Relaxed structures from a DFT study of Fe in place of Ti paired with a vacancy of O at the head-to-tail 90° domain wall on (101) in tetragonal PbTiO3

They can include metastable forms and reference structures, such as a clean host or a free molecule. Learned potentials proposed many of the starting structures, and made any amorphous part.

The defect with the wall at one place (FeO155Pb52Ti51, charge +1, net moment 5 μB), relaxed in r2SCAN+rVV10:
259
Lattice="5.7218 7.7498 0 -5.7218 7.7498 0 3.587 -0.0001 37.0891" pbc="T T T"
O -4.187 5.813 0.42
O 1.534 5.813 0.418
O -4.187 9.688 0.418
O 1.535 9.688 0.418
O -1.317 1.939 0.475
O -1.317 5.813 0.475
O -1.317 9.688 0.475
O -1.317 13.563 0.476
O 0.134 3.876 1.843
O 0.134 7.75 1.843
O 5.855 7.751 1.844
O 0.133 11.625 1.844
Ti -0.059 1.938 2.098
Ti -0.059 5.813 2.098
Ti -0.059 9.688 2.098
Ti -0.059 13.563 2.098
Pb 2.702 3.876 2.224
Pb -3.019 7.75 2.224
Pb 2.702 7.75 2.224
Pb 2.702 11.625 2.224
O 1.482 1.939 3.279
O -1.378 5.813 3.293
O 1.482 5.813 3.279
O 4.344 5.813 3.294
O -1.378 9.688 3.294
O 1.482 9.688 3.279
O 4.344 9.688 3.294
O 1.482 13.563 3.279
O 2.802 3.876 4.697
O -2.92 7.751 4.697
O 2.802 7.75 4.697
O 2.802 11.625 4.697
Ti -3.173 5.813 4.957
Ti 2.548 5.813 4.958
Ti -3.173 9.688 4.958
Ti 2.548 9.688 4.958
Pb -0.431 3.876 5.062
Pb -0.431 7.75 5.062
Pb 5.291 7.75 5.061
Pb -0.431 11.625 5.061
O 1.244 1.939 6.144
O -1.61 5.813 6.136
O 1.244 5.813 6.145
O 4.112 5.813 6.136
O -1.61 9.688 6.137
O 1.244 9.687 6.144
O 4.112 9.688 6.137
O 1.244 13.563 6.143
O -0.299 3.876 7.562
O -0.299 7.75 7.562
O 5.424 7.751 7.561
O -0.298 11.625 7.561
Ti -0.56 1.938 7.811
Ti -0.56 5.813 7.811
Ti -0.56 9.688 7.811
Ti -0.559 13.563 7.81
Pb 2.178 3.877 7.919
Pb 2.178 7.749 7.919
Pb -3.543 7.752 7.916
Pb 2.179 11.624 7.916
O 1.015 1.939 8.992
O -1.864 5.813 9
O 1.013 5.813 8.995
O 3.86 5.813 9
O -1.862 9.689 9.002
O 1.015 9.687 8.992
O 3.86 9.687 9.002
O 1.017 13.563 8.988
O 2.327 3.876 10.419
O 2.327 7.749 10.418
O -3.393 7.752 10.416
O 2.328 11.624 10.416
Ti 2.079 1.94 10.661
Ti 2.077 5.813 10.665
Ti 2.079 9.686 10.661
Ti 2.082 13.563 10.655
Pb -0.913 3.874 10.759
Pb 4.809 7.75 10.761
Pb -0.913 7.752 10.759
Pb -0.913 11.626 10.761
O -2.07 5.813 11.835
O 3.65 5.813 11.839
O -2.073 9.687 11.842
O 3.649 9.689 11.842
O 0.773 1.938 11.86
O 0.773 5.813 11.869
O 0.773 9.688 11.86
O 0.775 13.563 11.853
O -0.744 3.875 13.25
O -0.744 7.751 13.25
O 4.979 7.751 13.248
O -0.743 11.624 13.248
Ti -0.925 5.813 13.504
Ti 4.788 5.813 13.507
Ti -0.932 9.685 13.509
Ti 4.79 9.691 13.509
Pb 1.802 3.876 13.584
Pb -3.921 7.748 13.56
Pb 1.802 7.75 13.584
Pb 1.801 11.627 13.56
O 0.586 13.563 14.645
O 0.586 1.938 14.662
O -2.292 5.813 14.701
O 0.572 5.813 14.676
O 3.433 5.813 14.717
O -2.284 9.699 14.72
O 0.586 9.688 14.662
O 3.438 9.677 14.72
O 1.968 3.88 16.094
O 1.968 7.746 16.093
O -3.742 7.756 16.075
O 1.98 11.62 16.075
Ti 2.161 1.93 16.304
Ti 2.174 5.813 16.323
Ti 2.161 9.696 16.304
Ti 2.19 13.563 16.288
Pb 5.134 7.769 16.404
Pb -0.587 11.606 16.404
Pb -0.586 3.901 16.464
Pb -0.586 7.725 16.464
O 0.62 1.947 17.51
O -2.235 5.813 17.503
O 3.49 5.813 17.523
O -2.257 9.716 17.537
O 0.62 9.679 17.51
O 3.465 9.659 17.537
O 0.632 13.563 17.471
O 0.637 5.813 17.557
O 5.016 7.743 18.891
O -0.705 11.632 18.891
O -0.701 3.87 18.955
O -0.701 7.755 18.955
Ti 5.331 5.813 19.097
Pb 2.525 3.791 19.177
Ti -0.418 5.813 19.246
Pb 2.524 7.834 19.177
Ti -0.457 9.698 19.175
Ti 5.265 9.677 19.175
Pb -3.195 7.73 19.292
Pb 2.527 11.646 19.292
O -2.017 5.813 20.339
O 3.76 5.813 20.339
O 0.886 13.563 20.307
O 0.848 1.944 20.362
O 3.682 9.619 20.362
O 0.848 9.682 20.362
O -2.039 9.757 20.362
O 0.842 5.813 20.492
Ti 2.722 5.813 21.803
O -3.318 7.758 21.755
O 2.404 11.618 21.755
O 2.256 3.942 21.888
O 2.256 7.684 21.888
Ti 2.581 1.969 22.032
Ti 2.581 9.657 22.032
Ti 2.645 13.563 22.036
Pb -0.263 3.742 22.144
Pb -0.263 7.884 22.144
Pb 5.61 7.727 22.191
Pb -0.111 11.649 22.191
O 1.027 1.892 23.174
O -1.726 5.813 23.161
O 3.825 5.813 23.207
O -1.805 9.679 23.191
O 1.027 9.734 23.174
O 3.917 9.697 23.191
O 1.074 13.563 23.201
O -0.13 3.922 24.53
O -0.13 7.704 24.53
O 5.491 7.753 24.634
O -0.231 11.622 24.634
Ti 5.729 5.813 24.926
Ti 0.002 9.673 24.911
Ti 5.724 9.703 24.911
Pb 2.925 3.932 25.036
Pb 2.925 7.694 25.037
Fe -0.091 5.813 25.066
Pb -2.768 7.754 25.066
Pb 2.954 11.622 25.066
O 1.341 1.935 26.055
O -1.615 5.813 26.145
O 1.46 5.813 26.057
O 4.2 5.813 26.082
O -1.522 9.616 26.076
O 1.341 9.691 26.055
O 4.2 9.76 26.076
O 1.319 13.563 26.091
O 2.896 3.857 27.496
O -2.887 7.749 27.522
O 2.896 7.769 27.496
O 2.835 11.627 27.522
Ti 3.118 1.93 27.781
Ti 3.097 5.813 27.756
Ti 3.118 9.696 27.781
Ti 3.094 13.563 27.823
Pb 0.382 3.878 27.911
Pb 0.382 7.749 27.911
Pb 6.066 7.748 27.914
Pb 0.344 11.628 27.914
O 1.55 1.952 28.94
O 1.553 5.813 28.937
O 4.409 5.813 28.944
O 1.55 9.674 28.94
O -1.305 5.813 28.986
O -1.295 9.673 28.957
O 4.426 9.704 28.957
O 1.523 13.563 28.957
O 0.258 3.879 30.369
O 0.258 7.747 30.369
O 5.973 7.754 30.374
O 0.252 11.622 30.374
Ti 0.506 9.688 30.647
Ti 6.228 9.689 30.647
Ti 0.5 5.813 30.65
Ti 6.222 5.813 30.656
Pb 3.481 3.88 30.766
Pb 3.481 7.747 30.766
Pb -2.236 7.754 30.776
Pb 3.486 11.622 30.776
O 1.821 1.938 31.818
O -1.05 5.813 31.826
O 1.821 5.813 31.816
O 4.66 5.813 31.814
O -1.053 9.683 31.817
O 1.821 9.688 31.818
O 4.669 9.694 31.817
O 1.817 13.563 31.825
O 3.368 3.876 33.24
O -2.355 7.751 33.248
O 3.368 7.751 33.24
O 3.367 11.626 33.248
Ti 3.611 1.939 33.513
Ti 3.607 5.813 33.514
Ti 3.611 9.687 33.513
Ti 3.61 13.563 33.518
Pb 0.874 3.875 33.626
Pb 0.874 7.752 33.626
Pb 6.596 7.751 33.627
Pb 0.874 11.625 33.627
O 2.05 1.94 34.677
O -0.796 5.813 34.699
O 2.049 5.813 34.676
O 4.925 5.813 34.692
O -0.795 9.689 34.694
O 2.05 9.687 34.677
O 4.927 9.687 34.694
O 2.049 13.563 34.68
O 0.731 3.876 36.09
O 0.731 7.751 36.09
O 6.453 7.751 36.09
O 0.732 11.625 36.09
Ti 0.908 5.813 36.371
Ti 6.632 5.813 36.371
Ti 0.91 9.688 36.37
Ti 6.631 9.688 36.37
Pb 3.888 3.876 36.454
Pb -1.835 7.751 36.454
Pb 3.887 7.75 36.454
Pb 3.887 11.624 36.454

The defect with the wall at one place (FeO155Pb52Ti51, charge +1, net moment 5 μB), relaxed in r2SCAN+rVV10:
259
Lattice="5.7218 7.7498 0 -5.7218 7.7498 0 2.1353 -0.0001 37.0891" pbc="T T T"
O 1.087 1.942 0.396
O 1.086 5.812 0.396
O 3.962 5.812 0.448
O -1.762 9.687 0.442
O 1.086 9.683 0.396
O 3.96 9.687 0.443
O 1.087 13.562 0.391
O -1.767 5.812 0.457
O -0.315 3.881 1.818
O -0.315 7.744 1.818
O 5.427 7.751 1.815
O -0.295 11.624 1.815
Ti -0.5 1.944 2.029
Ti -0.5 9.68 2.029
Ti -0.487 13.562 2.046
Ti -0.512 5.812 2.077
Pb -3.478 7.766 2.139
Pb 2.244 11.608 2.139
Pb 2.233 3.89 2.162
Pb 2.233 7.734 2.162
O 1.047 1.935 3.239
O 1.042 5.812 3.241
O 1.047 9.689 3.239
O 1.068 13.562 3.229
O -1.844 5.812 3.286
O 3.927 5.812 3.267
O -1.801 9.708 3.256
O 3.921 9.667 3.256
O 2.392 3.87 4.645
O -3.333 7.74 4.638
O 2.392 7.755 4.645
O 2.388 11.635 4.638
Ti -3.469 5.813 4.832
Ti 2.17 5.813 4.934
Pb 4.84 7.84 4.89
Ti -3.584 9.672 4.901
Ti 2.138 9.702 4.901
Pb -0.882 11.535 4.889
Pb -0.792 3.868 5.032
Pb -0.792 7.758 5.032
O 0.839 1.929 6.096
O -2.016 5.813 6.064
O 0.834 5.813 6.082
O 3.704 5.813 6.123
O -2.004 9.681 6.067
O 0.838 9.696 6.096
O 3.718 9.694 6.067
O 0.838 13.563 6.093
Ti -0.483 13.563 7.364
O -0.671 3.871 7.483
O 4.988 7.715 7.524
O -0.671 7.755 7.483
O -0.734 11.661 7.524
Ti -0.911 1.888 7.749
Ti -0.911 9.738 7.748
Ti -0.892 5.813 7.78
Pb 1.766 3.856 7.917
Pb 1.766 7.771 7.917
Pb -3.75 7.84 7.96
Pb 1.972 11.537 7.96
O 0.654 1.941 8.907
O -2.235 5.813 8.932
O 0.647 5.813 8.924
O -2.233 9.664 8.917
O 0.654 9.685 8.907
O 3.489 9.713 8.917
O 0.578 13.563 8.922
O 1.939 3.872 10.341
O -3.802 7.755 10.347
O 1.939 7.755 10.341
O 1.92 11.622 10.347
Ti 1.655 13.563 10.635
Ti 1.678 1.967 10.658
Fe 1.57 5.814 10.742
Ti 1.678 9.66 10.657
Pb -1.281 3.908 10.817
Pb -1.281 7.72 10.817
Pb 4.406 7.768 10.815
Pb -1.315 11.608 10.815
O 0.343 1.952 11.802
O -2.541 5.814 11.819
O 3.257 5.813 11.777
O -2.494 9.699 11.809
O 0.343 9.675 11.801
O 3.228 9.679 11.809
O 0.35 13.564 11.807
O 0.2 5.814 11.944
O 4.523 7.754 13.216
O -1.198 11.623 13.216
O -1.246 3.861 13.265
O -1.246 7.767 13.265
Ti -1.448 5.814 13.509
Ti 4.253 5.814 13.484
Ti -1.463 9.69 13.538
Ti 4.259 9.687 13.538
Pb -4.421 7.737 13.649
Pb 1.301 11.64 13.649
Pb 1.274 3.9 13.65
Pb 1.274 7.727 13.65
O 0.092 1.936 14.687
O -2.784 5.814 14.682
O 0.075 5.814 14.722
O 2.936 5.814 14.655
O -2.783 9.711 14.698
O 0.092 9.691 14.687
O 2.939 9.667 14.698
O 0.1 13.564 14.67
O 1.391 3.881 16.116
O 1.391 7.746 16.116
O -4.321 7.753 16.106
O 1.401 11.624 16.106
Ti 1.148 1.942 16.384
Ti 1.137 5.814 16.403
Ti 1.148 9.686 16.384
Ti 1.148 13.564 16.372
Pb -1.835 3.882 16.505
Pb -1.835 7.745 16.505
Pb 3.891 7.748 16.508
Pb -1.831 11.629 16.508
O -3.011 5.814 17.548
O -0.163 13.563 17.549
O -0.164 1.935 17.558
O -0.17 5.814 17.581
O 2.712 5.814 17.55
O -3.012 9.691 17.552
O -0.164 9.692 17.558
O 2.71 9.686 17.552
O -1.711 3.875 18.979
O 4.014 7.75 18.975
O -1.711 7.753 18.979
O -1.708 11.627 18.975
Ti -1.948 5.814 19.247
Ti 3.772 5.814 19.249
Ti -1.95 9.689 19.246
Ti 3.772 9.688 19.246
Pb 0.785 3.873 19.363
Pb 6.509 7.75 19.357
Pb 0.785 7.754 19.363
Pb 0.787 11.627 19.357
O 2.456 1.94 20.428
O -0.393 5.814 20.418
O 2.455 5.814 20.428
O 5.332 5.814 20.41
O -0.39 9.69 20.412
O 2.456 9.687 20.428
O 5.332 9.687 20.412
O 2.455 13.563 20.426
O 0.932 3.876 21.825
O 0.932 7.751 21.825
O 6.655 7.751 21.823
O 0.933 11.626 21.823
Ti 0.753 1.937 22.104
Ti 0.753 5.814 22.105
Ti 0.753 9.689 22.104
Ti 0.754 13.563 22.103
Pb 3.496 3.875 22.188
Pb -2.226 7.75 22.186
Pb 3.495 7.752 22.188
Pb 3.496 11.626 22.186
O 2.264 1.938 23.24
O 2.265 5.813 23.241
O 2.264 9.689 23.24
O 2.265 13.563 23.239
O -0.604 5.813 23.302
O 5.117 5.813 23.298
O -0.605 9.69 23.299
O 5.116 9.687 23.299
O 3.666 3.876 24.666
O -2.055 7.751 24.667
O 3.666 7.751 24.666
O 3.667 11.626 24.667
Ti -1.863 5.813 24.921
Ti 3.858 5.813 24.92
Ti -1.863 9.688 24.921
Ti 3.859 9.689 24.921
Pb 1.097 3.875 25.047
Pb 1.097 7.751 25.047
Pb 6.819 7.75 25.047
Pb 1.097 11.626 25.047
O 2.318 1.938 26.102
O -0.545 5.813 26.118
O 2.318 5.813 26.102
O 5.177 5.813 26.116
O -0.544 9.688 26.117
O 2.318 9.688 26.102
O 5.178 9.688 26.117
O 2.318 13.563 26.102
O 1.001 3.876 27.521
O 1.001 7.751 27.521
O 6.723 7.751 27.521
O 1.001 11.626 27.521
Ti 1.256 1.938 27.781
Ti 1.256 5.813 27.781
Ti 1.256 9.688 27.781
Ti 1.256 13.563 27.781
Pb 4.235 3.875 27.884
Pb -1.486 7.75 27.885
Pb 4.235 7.75 27.884
Pb 4.235 11.625 27.885
O 2.56 1.938 28.967
O -0.307 5.813 28.961
O 2.561 5.813 28.967
O 5.414 5.813 28.96
O -0.308 9.688 28.96
O 2.56 9.688 28.967
O 5.414 9.688 28.96
O 2.561 13.563 28.967
O 4.106 3.875 30.386
O -1.616 7.75 30.387
O 4.106 7.75 30.386
O 4.106 11.625 30.386
Ti -1.353 5.813 30.635
Ti 4.369 5.813 30.634
Ti -1.353 9.688 30.635
Ti 4.369 9.688 30.635
Pb 1.63 3.874 30.741
Pb 1.63 7.751 30.741
Pb 7.352 7.751 30.742
Pb 1.63 11.624 30.742
O 2.795 1.938 31.817
O -0.05 5.813 31.827
O 2.794 5.813 31.815
O 5.671 5.813 31.825
O -0.05 9.688 31.825
O 2.794 9.687 31.816
O 5.672 9.688 31.825
O 2.794 13.563 31.815
O 1.484 3.875 33.242
O 1.484 7.75 33.242
O 7.206 7.75 33.242
O 1.485 11.625 33.242
Ti 1.732 1.938 33.486
Ti 1.731 5.812 33.483
Ti 1.732 9.687 33.486
Ti 1.732 13.562 33.484
Pb 4.721 3.876 33.583
Pb -1.001 7.75 33.585
Pb 4.721 7.748 33.583
Pb 4.721 11.625 33.585
O 3.04 1.938 34.686
O 0.165 5.812 34.669
O 3.038 5.812 34.684
O 5.886 5.813 34.665
O 0.161 9.688 34.663
O 3.04 9.687 34.686
O 5.883 9.687 34.663
O 3.04 13.562 34.683
O 4.555 3.876 36.071
O 4.555 7.748 36.071
O -1.168 7.751 36.075
O 4.554 11.623 36.075
Ti -0.987 5.812 36.334
Ti 4.736 5.812 36.333
Ti -0.992 9.69 36.326
Ti 4.73 9.683 36.326
Pb 1.987 3.888 36.397
Pb 1.987 7.736 36.397
Pb 7.709 7.747 36.392
Pb 1.988 11.626 36.392

The defect with the wall at one place (FeO155Pb52Ti51, charge +1, net moment 5 μB), relaxed in r2SCAN+rVV10:
259
Lattice="5.7218 7.7498 0 -5.7218 7.7498 0 3.587 -0.0001 37.0891" pbc="T T T"
O -4.19 5.813 0.419
O 1.532 5.813 0.42
O -4.19 9.688 0.419
O 1.532 9.688 0.419
O -1.321 1.938 0.476
O -1.32 5.813 0.476
O -1.321 9.688 0.476
O -1.321 13.563 0.476
O 0.131 3.875 1.844
O 0.13 7.75 1.844
O 5.853 7.75 1.844
O 0.131 11.626 1.844
Ti -0.064 1.937 2.089
Ti -0.064 5.813 2.09
Ti -0.064 9.688 2.089
Ti -0.063 13.563 2.089
Pb 2.697 3.876 2.213
Pb 2.697 7.75 2.213
Pb -3.024 7.751 2.211
Pb 2.697 11.625 2.211
O 1.478 1.938 3.275
O -1.382 5.813 3.289
O 1.477 5.813 3.277
O 4.342 5.813 3.292
O -1.38 9.689 3.291
O 1.478 9.687 3.275
O 4.341 9.687 3.291
O 1.478 13.563 3.275
O 2.794 3.876 4.695
O 2.794 7.75 4.695
O -2.925 7.751 4.693
O 2.796 11.625 4.693
Ti -3.182 5.813 4.945
Ti 2.536 5.813 4.95
Ti -3.187 9.688 4.947
Ti 2.535 9.688 4.947
Pb -0.444 3.873 5.043
Pb 5.276 7.747 5.045
Pb -0.444 7.753 5.043
Pb -0.445 11.629 5.045
O 1.233 1.936 6.137
O -1.615 5.813 6.123
O 1.234 5.813 6.142
O 4.101 5.813 6.131
O -1.62 9.689 6.128
O 1.233 9.69 6.137
O 4.102 9.687 6.128
O 1.239 13.563 6.139
O -0.314 3.873 7.556
O 5.406 7.749 7.556
O -0.314 7.753 7.556
O -0.315 11.627 7.556
Ti -0.582 1.935 7.795
Ti -0.574 5.813 7.792
Ti -0.582 9.691 7.795
Ti -0.582 13.563 7.807
Pb 2.157 3.88 7.901
Pb -3.568 7.744 7.897
Pb 2.157 7.746 7.901
Pb 2.154 11.633 7.897
O 0.994 1.938 8.984
O -1.884 5.813 8.978
O 0.995 5.813 8.988
O 3.832 5.813 8.995
O -1.885 9.69 8.99
O 0.994 9.688 8.984
O 3.836 9.686 8.99
O 0.993 13.563 8.989
O 2.301 3.878 10.41
O 2.301 7.748 10.41
O -3.407 7.751 10.405
O 2.314 11.626 10.405
Ti 2.065 1.941 10.635
Ti 2.065 9.686 10.635
Pb -0.927 3.865 10.706
Ti 2.068 5.813 10.659
Pb -0.927 7.761 10.706
Ti 2.079 13.563 10.656
Pb 4.792 7.741 10.754
Pb -0.93 11.635 10.754
O -2.066 5.813 11.789
O 3.628 5.813 11.826
O -2.087 9.688 11.825
O 3.635 9.689 11.825
O 0.767 1.907 11.851
O 0.734 5.813 11.856
O 0.767 9.719 11.851
O 0.774 13.563 11.876
O -0.731 3.876 13.203
O -0.732 7.75 13.203
O 4.962 7.753 13.239
O -0.76 11.623 13.239
Ti -0.777 5.813 13.39
Ti 4.824 5.813 13.525
Pb -3.959 7.813 13.506
Ti -0.931 9.652 13.483
Ti 4.79 9.725 13.483
Pb 1.762 11.563 13.506
Pb 1.898 3.853 13.599
Pb 1.898 7.774 13.599
O 0.582 1.925 14.641
O 0.613 5.813 14.61
O 0.582 9.701 14.641
O -2.215 5.813 14.654
O 3.423 5.813 14.67
O -2.303 9.643 14.683
O 3.419 9.733 14.683
O 0.576 13.563 14.719
O 2.002 3.869 16.039
O 2.002 7.757 16.039
Ti 2.343 13.563 16.034
O -3.834 7.693 16.147
O 1.888 11.684 16.147
Ti 2.119 1.891 16.321
Ti 2.182 5.813 16.319
Ti 2.119 9.735 16.321
Pb 4.965 7.877 16.434
Pb -0.757 11.499 16.434
Pb -0.565 3.887 16.48
Pb -0.565 7.74 16.48
O 0.608 1.976 17.47
O -2.341 5.813 17.499
O 0.638 5.813 17.488
O 3.551 5.813 17.451
O -2.231 9.709 17.47
O 0.608 9.65 17.47
O 3.491 9.667 17.47
O 5.117 7.712 18.813
O -0.604 11.664 18.813
O -0.693 3.871 18.907
O -0.693 7.755 18.907
Ti -0.471 5.813 19.205
Ti -0.479 9.705 19.197
Ti 5.242 9.671 19.197
Pb 2.47 3.867 19.347
Fe 5.142 5.813 19.334
Pb -3.278 7.686 19.313
Pb 2.47 7.758 19.347
Pb 2.443 11.69 19.313
O 0.859 1.94 20.343
O 0.86 9.686 20.343
O 0.983 13.563 20.314
O -1.996 5.813 20.362
O 0.839 5.813 20.374
O 3.627 5.813 20.425
O 3.722 9.621 20.358
O -2 9.755 20.358
O 2.351 3.875 21.8
O -3.312 7.766 21.771
O 2.351 7.751 21.8
O 2.41 11.61 21.771
Ti 2.611 13.563 22.038
Ti 2.628 1.944 22.061
Ti 2.607 5.813 22.101
Ti 2.628 9.682 22.061
Pb -0.143 3.878 22.196
Pb -0.143 7.748 22.196
Pb 5.613 7.749 22.191
Pb -0.109 11.626 22.191
O 1.063 1.922 23.22
O -1.8 5.813 23.225
O 1.037 5.813 23.237
O -1.784 9.702 23.236
O 1.063 9.704 23.22
O 3.938 9.674 23.236
O 1.065 13.563 23.213
O 3.928 5.813 23.265
O 5.489 7.747 24.647
O -0.232 11.629 24.647
O -0.237 3.871 24.653
O -0.237 7.755 24.653
Ti 0.012 5.813 24.936
Ti 5.732 5.813 24.929
Ti 0.016 9.689 24.927
Ti 5.738 9.687 24.927
Pb 2.992 3.873 25.059
Pb -2.734 7.747 25.051
Pb 2.992 7.753 25.059
Pb 2.988 11.629 25.051
O 1.328 1.937 26.099
O -1.55 5.813 26.094
O 1.325 5.813 26.106
O 4.184 5.813 26.106
O -1.541 9.694 26.097
O 1.328 9.689 26.099
O 4.18 9.682 26.097
O 1.329 13.563 26.095
O 2.878 3.876 27.528
O -2.842 7.751 27.521
O 2.878 7.75 27.528
O 2.88 11.625 27.521
Ti 3.135 1.937 27.794
Ti 3.134 5.813 27.798
Ti 3.134 9.689 27.794
Ti 3.131 13.563 27.794
Pb 0.389 3.876 27.918
Pb 0.389 7.751 27.918
Pb 6.11 7.752 27.916
Pb 0.388 11.624 27.916
O 1.569 1.937 28.962
O -1.281 5.813 28.97
O 1.568 5.813 28.965
O 4.442 5.813 28.976
O -1.28 9.687 28.971
O 1.569 9.69 28.962
O 4.442 9.689 28.971
O 1.568 13.563 28.96
O 0.269 3.875 30.39
O 0.269 7.751 30.391
O 5.99 7.75 30.39
O 0.268 11.625 30.39
Ti 0.523 5.813 30.657
Ti 6.243 5.813 30.656
Ti 0.523 9.688 30.656
Ti 6.245 9.688 30.656
Pb 3.503 3.875 30.774
Pb -2.219 7.75 30.774
Pb 3.503 7.751 30.774
Pb 3.503 11.625 30.774
O 1.833 1.938 31.834
O -1.044 5.813 31.827
O 1.833 5.813 31.835
O 4.679 5.813 31.829
O -1.043 9.688 31.828
O 1.833 9.688 31.834
O 4.678 9.688 31.828
O 1.832 13.563 31.833
O 3.372 3.875 33.254
O -2.35 7.75 33.253
O 3.372 7.75 33.254
O 3.372 11.625 33.253
Ti 3.616 1.938 33.514
Ti 3.616 5.813 33.515
Ti 3.616 9.688 33.514
Ti 3.616 13.563 33.514
Pb 0.882 3.875 33.623
Pb 6.604 7.75 33.622
Pb 0.882 7.75 33.623
Pb 0.882 11.625 33.622
O 2.052 1.938 34.683
O -0.793 5.813 34.701
O 2.051 5.813 34.683
O 4.928 5.813 34.702
O -0.793 9.688 34.701
O 2.052 9.688 34.683
O 4.928 9.688 34.701
O 2.051 13.563 34.683
O 0.727 3.875 36.094
O 0.727 7.75 36.094
O 6.449 7.75 36.094
O 0.727 11.625 36.094
Pb 3.892 3.875 36.445
Ti 0.909 5.813 36.366
Ti 6.631 5.813 36.366
Pb -1.829 7.75 36.445
Pb 3.892 7.75 36.445
Ti 0.909 9.688 36.366
Ti 6.631 9.687 36.366
Pb 3.892 11.625 36.445
